Relaxed structures from a DFT study of the reaction GeH3CH3(g) → GeH2CH3* + H* (dissociative adsorption) at the two atoms of one dimer (bare Si and bare Si) on otherwise H-covered Si(001)-2×1

They can include metastable forms and reference structures, such as a clean host or a free molecule. Learned potentials proposed many of the starting structures, and made any amorphous part.

A slab (CGeH52Si112), relaxed in r2SCAN+rVV10 with the first 64 atoms held:
166
Lattice="15.3748 0 0 0 15.3748 0 0 0 27.5" pbc="T T F"
H 1.922 0.789 6
H 5.766 0.789 6
H 9.609 0.789 6
H 13.453 0.789 6
H 1.922 3.055 6
H 5.766 3.055 6
H 9.609 3.055 6
H 13.453 3.055 6
H 1.922 4.633 6
H 5.766 4.633 6
H 9.609 4.633 6
H 13.453 4.633 6
H 1.922 6.899 6
H 5.766 6.899 6
H 9.609 6.899 6
H 13.453 6.899 6
H 1.922 8.476 6
H 5.766 8.476 6
H 9.609 8.476 6
H 13.453 8.476 6
H 1.922 10.742 6
H 5.766 10.742 6
H 9.609 10.742 6
H 13.453 10.742 6
H 1.922 12.32 6
H 5.766 12.32 6
H 9.609 12.32 6
H 13.453 12.32 6
H 1.922 14.586 6
H 5.766 14.586 6
H 9.609 14.586 6
H 13.453 14.586 6
Si 1.922 1.922 6.968
Si 5.766 1.922 6.968
Si 9.609 1.922 6.968
Si 13.453 1.922 6.968
Si 1.922 5.766 6.968
Si 5.766 5.766 6.968
Si 9.609 5.766 6.968
Si 13.453 5.766 6.968
Si 1.922 9.609 6.968
Si 5.766 9.609 6.968
Si 9.609 9.609 6.968
Si 13.453 9.609 6.968
Si 1.922 13.453 6.968
Si 5.766 13.453 6.968
Si 9.609 13.453 6.968
Si 13.453 13.453 6.968
Si 0 1.922 8.327
Si 3.844 1.922 8.327
Si 7.687 1.922 8.327
Si 11.531 1.922 8.327
Si 0 5.766 8.327
Si 3.844 5.766 8.327
Si 7.687 5.766 8.327
Si 11.531 5.766 8.327
Si 0 9.609 8.327
Si 3.844 9.609 8.327
Si 7.687 9.609 8.327
Si 11.531 9.609 8.327
Si 0 13.453 8.327
Si 3.844 13.453 8.327
Si 7.687 13.453 8.327
Si 11.531 13.453 8.327
Si 3.879 0 9.686
Si 7.657 0 9.685
Si 11.565 0 9.683
Si 15.343 0 9.683
Si 3.875 3.844 9.685
Si 7.651 3.843 9.682
Si 11.562 3.843 9.683
Si 15.336 3.845 9.686
Si 3.876 7.687 9.685
Si 7.661 7.687 9.685
Si 11.568 7.686 9.683
Si 15.34 7.687 9.684
Si 3.876 11.531 9.685
Si 7.653 11.532 9.681
Si 11.566 11.533 9.68
Si 15.338 11.53 9.686
Si 9.609 11.54 10.947
Si 1.923 -0.001 10.958
Si 9.611 0 10.959
Si 1.919 3.843 10.957
Si 9.604 3.841 10.953
Si 1.921 7.688 10.958
Si 9.615 7.687 10.959
Si 1.921 11.531 10.957
Si 5.769 -0.001 11.129
Si 13.456 -0.001 11.123
Si 5.766 3.843 11.128
Si 13.446 3.85 11.131
Si 5.769 7.686 11.122
Si 13.455 7.688 11.129
Si 5.766 11.531 11.127
Si 13.448 11.525 11.131
Si 1.922 1.922 12.274
Si 9.615 1.922 12.272
Si 1.915 5.765 12.274
Si 9.643 5.762 12.274
Si 1.919 9.609 12.275
Si 9.652 9.62 12.26
Si 1.923 13.452 12.275
Si 9.614 13.453 12.273
Si 5.77 1.923 12.532
Si 13.453 1.921 12.521
Si 5.764 5.77 12.53
Si 13.427 5.77 12.537
Si 5.766 9.603 12.526
Si 13.43 9.605 12.536
Si 5.771 13.451 12.533
Si 13.453 13.452 12.523
Si 7.818 9.635 13.736
Si 0.107 1.92 13.765
Si 3.735 1.92 13.767
Si 7.805 1.921 13.768
Si 11.428 1.927 13.765
Si 7.806 5.741 13.763
Si 0.093 5.763 13.759
Si 3.729 5.765 13.771
Si 11.411 5.846 13.806
Si 11.412 9.531 13.802
Si 0.097 9.611 13.758
Si 3.734 9.609 13.771
Si 7.804 13.449 13.772
Si 11.427 13.446 13.767
Si 0.108 13.452 13.766
Si 3.736 13.452 13.769
Si 8.723 7.694 14.701
Si 0.716 -0.001 14.985
Si 3.124 -0.001 14.987
Si 10.825 -0.001 14.982
Si 0.708 3.845 14.983
Si 3.116 3.84 14.985
Si 8.45 3.834 14.986
Si 10.856 3.868 14.972
Si 0.69 7.687 14.975
Si 3.091 7.689 14.976
Si 0.713 11.527 14.985
Si 3.122 11.531 14.988
Si 8.444 11.529 14.985
Si 10.852 11.504 14.973
Si 8.417 15.373 14.988
Si 11.024 7.69 15.279
H 5.906 8.903 16.332
H 0.182 0 16.38
H 3.66 0.001 16.382
H 7.881 0.001 16.382
H 11.357 0.001 16.377
H 0.179 3.843 16.379
H 3.65 3.84 16.382
H 7.908 3.838 16.379
H 11.364 3.84 16.377
H 5.689 5.75 16.426
H 0.171 7.687 16.375
H 3.586 7.693 16.385
H 8.083 7.713 16.366
H 0.182 11.528 16.38
H 3.659 11.527 16.383
H 7.889 11.496 16.373
H 11.364 11.531 16.376
Ge 6.713 7.93 17.176
C 5.936 6.177 17.398
H 6.637 5.522 17.913
H 5.021 6.264 17.984
H 7.215 8.566 18.466

A slab (CGeH52Si112), relaxed in r2SCAN+rVV10 with the first 64 atoms held:
166
Lattice="15.3748 0 0 0 15.3748 0 0 0 27.5" pbc="T T F"
H 1.922 0.789 6
H 5.766 0.789 6
H 9.609 0.789 6
H 13.453 0.789 6
H 1.922 3.055 6
H 5.766 3.055 6
H 9.609 3.055 6
H 13.453 3.055 6
H 1.922 4.633 6
H 5.766 4.633 6
H 9.609 4.633 6
H 13.453 4.633 6
H 1.922 6.899 6
H 5.766 6.899 6
H 9.609 6.899 6
H 13.453 6.899 6
H 1.922 8.476 6
H 5.766 8.476 6
H 9.609 8.476 6
H 13.453 8.476 6
H 1.922 10.742 6
H 5.766 10.742 6
H 9.609 10.742 6
H 13.453 10.742 6
H 1.922 12.32 6
H 5.766 12.32 6
H 9.609 12.32 6
H 13.453 12.32 6
H 1.922 14.586 6
H 5.766 14.586 6
H 9.609 14.586 6
H 13.453 14.586 6
Si 1.922 1.922 6.968
Si 5.766 1.922 6.968
Si 9.609 1.922 6.968
Si 13.453 1.922 6.968
Si 1.922 5.766 6.968
Si 5.766 5.766 6.968
Si 9.609 5.766 6.968
Si 13.453 5.766 6.968
Si 1.922 9.609 6.968
Si 5.766 9.609 6.968
Si 9.609 9.609 6.968
Si 13.453 9.609 6.968
Si 1.922 13.453 6.968
Si 5.766 13.453 6.968
Si 9.609 13.453 6.968
Si 13.453 13.453 6.968
Si 0 1.922 8.327
Si 3.844 1.922 8.327
Si 7.687 1.922 8.327
Si 11.531 1.922 8.327
Si 0 5.766 8.327
Si 3.844 5.766 8.327
Si 7.687 5.766 8.327
Si 11.531 5.766 8.327
Si 0 9.609 8.327
Si 3.844 9.609 8.327
Si 7.687 9.609 8.327
Si 11.531 9.609 8.327
Si 0 13.453 8.327
Si 3.844 13.453 8.327
Si 7.687 13.453 8.327
Si 11.531 13.453 8.327
Si 3.877 0 9.685
Si 7.657 0 9.684
Si 11.566 -0.001 9.683
Si 15.343 0 9.683
Si 3.874 3.844 9.684
Si 7.653 3.843 9.681
Si 11.566 3.843 9.683
Si 15.336 3.846 9.688
Si 3.875 7.687 9.683
Si 7.661 7.687 9.684
Si 11.569 7.687 9.685
Si 15.339 7.687 9.685
Si 3.873 11.531 9.684
Si 7.653 11.532 9.681
Si 11.566 11.532 9.683
Si 15.336 11.529 9.688
Si 9.608 11.538 10.948
Si 1.923 0 10.958
Si 1.92 3.845 10.959
Si 9.608 3.838 10.95
Si 1.921 7.687 10.959
Si 9.615 7.686 10.96
Si 1.919 11.53 10.959
Si 9.612 15.372 10.957
Si 5.768 -0.001 11.126
Si 13.455 0 11.125
Si 5.765 3.842 11.124
Si 13.448 3.853 11.137
Si 5.768 7.687 11.118
Si 13.455 7.687 11.134
Si 5.764 11.534 11.122
Si 13.448 11.522 11.136
Si 1.922 1.923 12.274
Si 9.618 1.92 12.268
Si 1.919 5.767 12.277
Si 9.646 5.758 12.27
Si 1.918 9.608 12.276
Si 9.651 9.617 12.264
Si 1.922 13.453 12.274
Si 9.614 13.452 12.273
Si 5.767 1.922 12.526
Si 13.454 1.923 12.525
Si 5.763 5.769 12.522
Si 13.431 5.774 12.548
Si 5.76 9.607 12.516
Si 13.431 9.601 12.547
Si 5.769 13.452 12.53
Si 13.453 13.452 12.525
Si 7.804 5.741 13.747
Si 7.804 9.646 13.73
Si 0.109 1.923 13.767
Si 3.736 1.922 13.767
Si 7.803 1.916 13.756
Si 11.426 1.927 13.768
Si 0.103 5.769 13.769
Si 3.736 5.766 13.77
Si 11.407 5.848 13.813
Si 11.407 9.53 13.812
Si 0.103 9.607 13.768
Si 3.735 9.611 13.767
Si 11.426 13.446 13.766
Si 0.109 13.452 13.767
Si 3.736 13.453 13.767
Si 7.802 13.45 13.769
Si 8.697 7.699 14.69
Si 0.718 0 14.986
Si 3.126 0 14.986
Si 8.413 0 14.985
Si 10.821 -0.001 14.982
Si 0.716 3.847 14.986
Si 3.125 3.843 14.986
Si 8.436 3.83 14.972
Si 10.844 3.868 14.973
Si 0.717 7.688 14.991
Si 3.125 7.689 14.986
Si 0.716 11.529 14.986
Si 3.125 11.532 14.986
Si 8.438 11.533 14.985
Si 10.846 11.507 14.975
Si 10.992 7.69 15.284
H 7.818 7.922 16.233
H 0.185 0 16.381
H 3.662 0.001 16.381
H 7.875 0.006 16.378
H 11.351 -0.001 16.378
H 0.188 3.842 16.383
H 3.661 3.845 16.381
H 7.875 3.825 16.358
H 11.34 3.843 16.384
H 0.191 7.688 16.388
H 3.665 7.692 16.381
H 0.186 11.532 16.382
H 3.663 11.528 16.38
H 7.881 11.501 16.372
H 11.356 11.537 16.379
H 6.186 6.138 16.766
Ge 7.209 7.043 17.433
H 9.27 5.597 17.541
C 8.694 6.15 18.28
H 6.548 8.119 18.286
H 9.341 6.886 18.754
H 8.317 5.455 19.031

A slab (CGeH52Si112), relaxed in r2SCAN+rVV10 with the first 64 atoms held:
166
Lattice="15.3748 0 0 0 15.3748 0 0 0 27.5" pbc="T T F"
H 1.922 0.789 6
H 5.766 0.789 6
H 9.609 0.789 6
H 13.453 0.789 6
H 1.922 3.055 6
H 5.766 3.055 6
H 9.609 3.055 6
H 13.453 3.055 6
H 1.922 4.633 6
H 5.766 4.633 6
H 9.609 4.633 6
H 13.453 4.633 6
H 1.922 6.899 6
H 5.766 6.899 6
H 9.609 6.899 6
H 13.453 6.899 6
H 1.922 8.476 6
H 5.766 8.476 6
H 9.609 8.476 6
H 13.453 8.476 6
H 1.922 10.742 6
H 5.766 10.742 6
H 9.609 10.742 6
H 13.453 10.742 6
H 1.922 12.32 6
H 5.766 12.32 6
H 9.609 12.32 6
H 13.453 12.32 6
H 1.922 14.586 6
H 5.766 14.586 6
H 9.609 14.586 6
H 13.453 14.586 6
Si 1.922 1.922 6.968
Si 5.766 1.922 6.968
Si 9.609 1.922 6.968
Si 13.453 1.922 6.968
Si 1.922 5.766 6.968
Si 5.766 5.766 6.968
Si 9.609 5.766 6.968
Si 13.453 5.766 6.968
Si 1.922 9.609 6.968
Si 5.766 9.609 6.968
Si 9.609 9.609 6.968
Si 13.453 9.609 6.968
Si 1.922 13.453 6.968
Si 5.766 13.453 6.968
Si 9.609 13.453 6.968
Si 13.453 13.453 6.968
Si 0 1.922 8.327
Si 3.844 1.922 8.327
Si 7.687 1.922 8.327
Si 11.531 1.922 8.327
Si 0 5.766 8.327
Si 3.844 5.766 8.327
Si 7.687 5.766 8.327
Si 11.531 5.766 8.327
Si 0 9.609 8.327
Si 3.844 9.609 8.327
Si 7.687 9.609 8.327
Si 11.531 9.609 8.327
Si 0 13.453 8.327
Si 3.844 13.453 8.327
Si 7.687 13.453 8.327
Si 11.531 13.453 8.327
Si 3.875 0 9.683
Si 7.652 0 9.683
Si 11.561 0 9.684
Si 15.34 0 9.685
Si 3.882 3.845 9.687
Si 7.653 3.843 9.683
Si 11.565 3.843 9.681
Si 15.344 3.844 9.684
Si 3.879 7.687 9.685
Si 7.65 7.687 9.685
Si 11.557 7.687 9.685
Si 15.343 7.687 9.684
Si 3.882 11.53 9.686
Si 7.654 11.532 9.683
Si 11.566 11.532 9.681
Si 15.344 11.531 9.684
Si 1.921 0.001 10.958
Si 1.924 3.845 10.958
Si 9.611 3.839 10.951
Si 1.923 7.688 10.958
Si 9.604 7.685 10.962
Si 1.925 11.532 10.957
Si 9.613 11.535 10.951
Si 9.606 15.372 10.958
Si 5.763 0.001 11.124
Si 13.453 3.843 11.124
Si 5.77 3.853 11.135
Si 5.763 7.687 11.132
Si 13.449 7.687 11.12
Si 5.77 11.524 11.133
Si 13.453 11.533 11.124
Si 13.45 15.373 11.126
Si 1.921 1.923 12.274
Si 9.6 1.92 12.268
Si 1.925 5.767 12.276
Si 9.571 5.757 12.273
Si 1.927 9.61 12.273
Si 9.57 9.614 12.268
Si 1.922 13.453 12.273
Si 9.604 13.451 12.273
Si 5.765 1.923 12.524
Si 13.451 1.922 12.527
Si 5.788 5.773 12.544
Si 13.454 5.769 12.523
Si 5.787 9.604 12.541
Si 13.456 9.607 12.521
Si 5.766 13.453 12.524
Si 13.449 13.451 12.531
Si 11.414 9.644 13.744
Si 0.107 1.922 13.767
Si 3.735 1.923 13.766
Si 7.792 1.929 13.767
Si 11.415 1.917 13.758
Si 11.413 5.738 13.751
Si 0.108 5.767 13.769
Si 3.743 5.769 13.766
Si 7.808 5.85 13.813
Si 7.806 9.531 13.805
Si 0.111 9.614 13.764
Si 3.743 9.609 13.763
Si 7.792 13.446 13.767
Si 11.415 13.45 13.771
Si 0.108 13.454 13.767
Si 3.735 13.453 13.766
Si 10.514 7.695 14.701
Si 0.718 0 14.986
Si 3.126 0 14.985
Si 8.396 0 14.982
Si 10.804 0 14.985
Si 0.72 3.843 14.984
Si 3.129 3.847 14.985
Si 10.778 3.828 14.977
Si 8.37 3.87 14.975
Si 0.726 7.693 14.978
Si 3.133 7.69 14.985
Si 0.721 11.533 14.985
Si 3.13 11.529 14.984
Si 8.368 11.505 14.974
Si 10.776 11.535 14.99
Si 8.214 7.696 15.279
H 11.432 7.833 16.219
H 0.182 0 16.38
H 3.659 0.001 16.38
H 7.865 0 16.378
H 11.342 0.007 16.379
H 0.183 3.844 16.38
H 3.657 3.844 16.382
H 7.869 3.841 16.383
H 11.337 3.82 16.365
H 0.196 7.702 16.376
H 3.657 7.691 16.383
H 0.184 11.53 16.379
H 3.66 11.532 16.38
H 7.856 11.531 16.378
H 11.331 11.506 16.378
H 13.365 5.639 16.824
H 10.216 6.02 17.44
Ge 11.376 6.985 17.592
C 13.112 6.149 17.754
H 13.874 6.893 17.977
H 13.073 5.413 18.557
H 11.082 8.082 18.605
